Relaxed point defects in Al2SbAs (P-4m2)

Each is one defect in a periodic cell, named by the atoms that it adds and removes. Nearby atoms may have rearranged, and its site needn't be the most stable one. Unless it was free, the lattice is the bulk crystal's, which may come from another functional.

One interstitial H atom (Al32As16HSb16, charge +1), loosely relaxed in r2SCAN+rVV10:
65
Lattice="-8.3647 -8.3647 0 8.3647 -8.3647 0 0 -8.3647 11.8036" pbc="T T T"
Sb -0.262 -14.643 1.381
Sb -4.18 -10.462 1.584
Sb -0.018 -10.454 1.577
Sb 4.185 -10.453 1.581
Sb -4.088 -6.279 1.565
Sb 0.031 -6.276 1.57
Sb 4.253 -6.276 1.576
Sb -0.018 -2.094 1.577
H 1.463 -14.643 1.806
Al -6.278 -10.473 3.152
Al -2.095 -10.455 3.184
Al 6.269 -10.461 3.183
Al 2.087 -10.444 3.151
Al -2.026 -6.274 3.212
Al 2.123 -6.277 3.167
Al -2.097 -14.64 3.306
Al 2.307 -14.639 3.315
As 2.073 -16.753 4.531
As -6.276 -12.551 4.522
As 2.071 -12.528 4.534
As 6.277 -12.543 4.549
As -2.087 -8.371 4.547
As 2.089 -8.367 4.521
As -2.091 -16.751 4.574
As -2.092 -12.53 4.574
Al 0 -16.731 5.916
Al -0.001 -12.552 5.918
Al -4.205 -12.548 5.894
Al 4.182 -12.546 5.888
Al -4.182 -8.371 5.887
Al 0.009 -8.371 5.888
Al 4.16 -8.37 5.893
Al 0.009 -4.181 5.889
As 0.014 -18.825 7.245
As -4.191 -14.642 7.234
As 4.167 -14.642 7.222
As -4.202 -10.461 7.231
As 0.015 -10.456 7.245
As 4.163 -10.456 7.23
As 0.001 -6.276 7.229
As 0 -14.642 7.253
Al -2.1 -18.805 8.563
Al 2.097 -18.822 8.617
Al -6.279 -14.641 8.59
Al -2.101 -14.641 8.598
Al 2.094 -14.641 8.608
Al 6.269 -14.64 8.566
Al -2.099 -10.478 8.562
Al 2.098 -10.46 8.617
Sb -2.138 -20.897 10.137
Sb 6.221 -16.749 10.134
Sb 2.098 -20.927 10.2
Sb -6.273 -16.72 10.199
Sb -2.098 -16.736 10.184
Sb 2.085 -16.728 10.206
Sb 2.088 -12.554 10.207
Sb -2.094 -12.546 10.184
Al -0.047 -20.826 11.694
Al -0.054 -8.456 11.692
Al -4.179 -16.749 11.786
Al -0.012 -16.73 11.782
Al 4.182 -16.738 11.786
Al -4.172 -12.534 11.788
Al -0.007 -12.55 11.784
Al 4.187 -12.543 11.787

One interstitial H atom (Al32As16HSb16, charge -1), loosely relaxed in r2SCAN+rVV10:
65
Lattice="-8.3647 -8.3647 0 8.3647 -8.3647 0 0 -8.3647 11.8036" pbc="T T T"
Al -4.16 -12.612 0.069
Al -4.2 -8.297 0.067
Al 4.205 -8.298 0.068
Al -4.199 -4.248 0.068
Sb -0.002 -14.64 1.334
Sb -4.183 -10.452 1.58
Sb -0.008 -10.466 1.57
Sb 4.18 -10.456 1.581
Sb -0.003 -6.276 1.587
Sb -0.007 -2.085 1.572
Sb -4.378 -6.274 1.745
Sb 4.373 -6.273 1.748
Al -2.139 -6.274 3.147
Al 2.133 -6.274 3.149
Al -6.277 -10.471 3.175
Al 6.269 -10.475 3.183
Al -2.094 -10.44 3.184
Al 2.086 -10.446 3.175
Al -1.666 -14.64 3.365
Al 1.652 -14.641 3.369
H -0.008 -14.642 4.213
As -6.29 -12.557 4.533
As 6.281 -12.561 4.537
As -2.084 -8.353 4.537
As 2.076 -8.358 4.531
As -2.084 -16.785 4.566
As 2.072 -16.785 4.564
As -2.081 -12.495 4.567
As 2.07 -12.497 4.566
Al -0.001 -20.904 5.906
Al -0.005 -16.73 5.92
Al 4.182 -12.551 5.872
Al -4.188 -12.55 5.871
Al -0.005 -12.544 5.925
Al -4.183 -8.365 5.87
Al 0 -8.374 5.905
Al 4.175 -8.365 5.871
As -4.172 -14.64 7.231
As 4.171 -14.641 7.233
As -4.184 -10.46 7.219
As 4.18 -10.456 7.22
As 0.004 -6.275 7.247
As 0.001 -18.826 7.29
As 0.002 -14.639 7.29
As 0 -10.449 7.293
Al -2.117 -18.806 8.607
Al 2.121 -18.805 8.612
Al -6.262 -14.639 8.597
Al -2.09 -14.641 8.629
Al 2.096 -14.639 8.632
Al 6.272 -14.638 8.593
Al -2.119 -10.474 8.609
Al 2.121 -10.473 8.614
Sb -2.138 -20.903 10.178
Sb 2.138 -20.901 10.18
Sb -6.229 -16.74 10.18
Sb -2.123 -16.727 10.233
Sb 2.122 -16.723 10.238
Sb 6.228 -16.739 10.177
Sb -2.122 -12.555 10.235
Sb 2.122 -12.556 10.239
Al 0.001 -20.858 11.69
Al 0.001 -8.423 11.691
Al 0 -16.726 11.79
Al 0.001 -12.554 11.793

One interstitial H atom (Al32As16HSb16, atomic moments summing to 0.2 μB), loosely relaxed in r2SCAN+rVV10:
65
Lattice="-8.3647 -8.3647 0 8.3647 -8.3647 0 0 -8.3647 11.8036" pbc="T T T"
Sb -0.207 -14.642 1.412
Sb -4.103 -6.277 1.494
Sb -4.197 -10.459 1.579
Sb -0.016 -10.455 1.569
Sb 4.168 -10.456 1.578
Sb 0.013 -6.277 1.581
Sb 4.217 -6.274 1.57
Sb -0.017 -2.097 1.57
H 1.417 -14.64 2.095
Al -6.294 -10.485 3.169
Al -2.1 -10.457 3.173
Al 6.265 -10.459 3.173
Al 2.071 -10.431 3.168
Al -2.093 -6.276 3.187
Al 2.114 -6.275 3.171
Al -2.107 -14.641 3.255
Al 2.625 -14.64 3.531
As 2.063 -16.792 4.546
As -2.1 -16.742 4.549
As -6.278 -12.559 4.522
As -2.1 -12.54 4.548
As 2.064 -12.489 4.547
As 6.266 -12.546 4.528
As -2.099 -8.371 4.528
As 2.086 -8.358 4.522
Al -0.012 -16.741 5.9
Al 4.168 -16.709 5.868
Al -4.199 -12.551 5.892
Al 4.169 -12.573 5.869
Al -0.012 -12.54 5.899
Al -0.004 -8.374 5.871
Al 4.165 -8.367 5.891
Al -0.004 -4.178 5.871
As 0.001 -18.828 7.236
As -4.19 -14.642 7.234
As -0.003 -14.64 7.238
As 4.163 -14.642 7.24
As -4.187 -10.455 7.214
As 0.001 -10.454 7.236
As 4.178 -10.463 7.215
As -0.011 -6.276 7.221
Al -2.098 -18.807 8.566
Al 2.101 -18.819 8.583
Al -6.284 -14.642 8.579
Al -2.099 -14.64 8.595
Al 2.089 -14.642 8.608
Al 6.263 -14.641 8.577
Al -2.098 -10.474 8.565
Al 2.101 -10.465 8.584
Sb -2.132 -20.898 10.148
Sb 6.234 -16.748 10.148
Sb 2.09 -20.916 10.174
Sb -6.276 -16.732 10.174
Sb -2.088 -16.738 10.178
Sb 2.084 -16.739 10.194
Sb -2.089 -12.541 10.179
Sb 2.083 -12.545 10.195
Al -0.032 -20.846 11.707
Al -0.031 -8.437 11.707
Al -4.181 -16.758 11.758
Al -0.004 -16.725 11.784
Al 4.18 -16.736 11.783
Al -0.006 -12.558 11.787
Al -4.182 -12.523 11.759
Al 4.179 -12.543 11.783
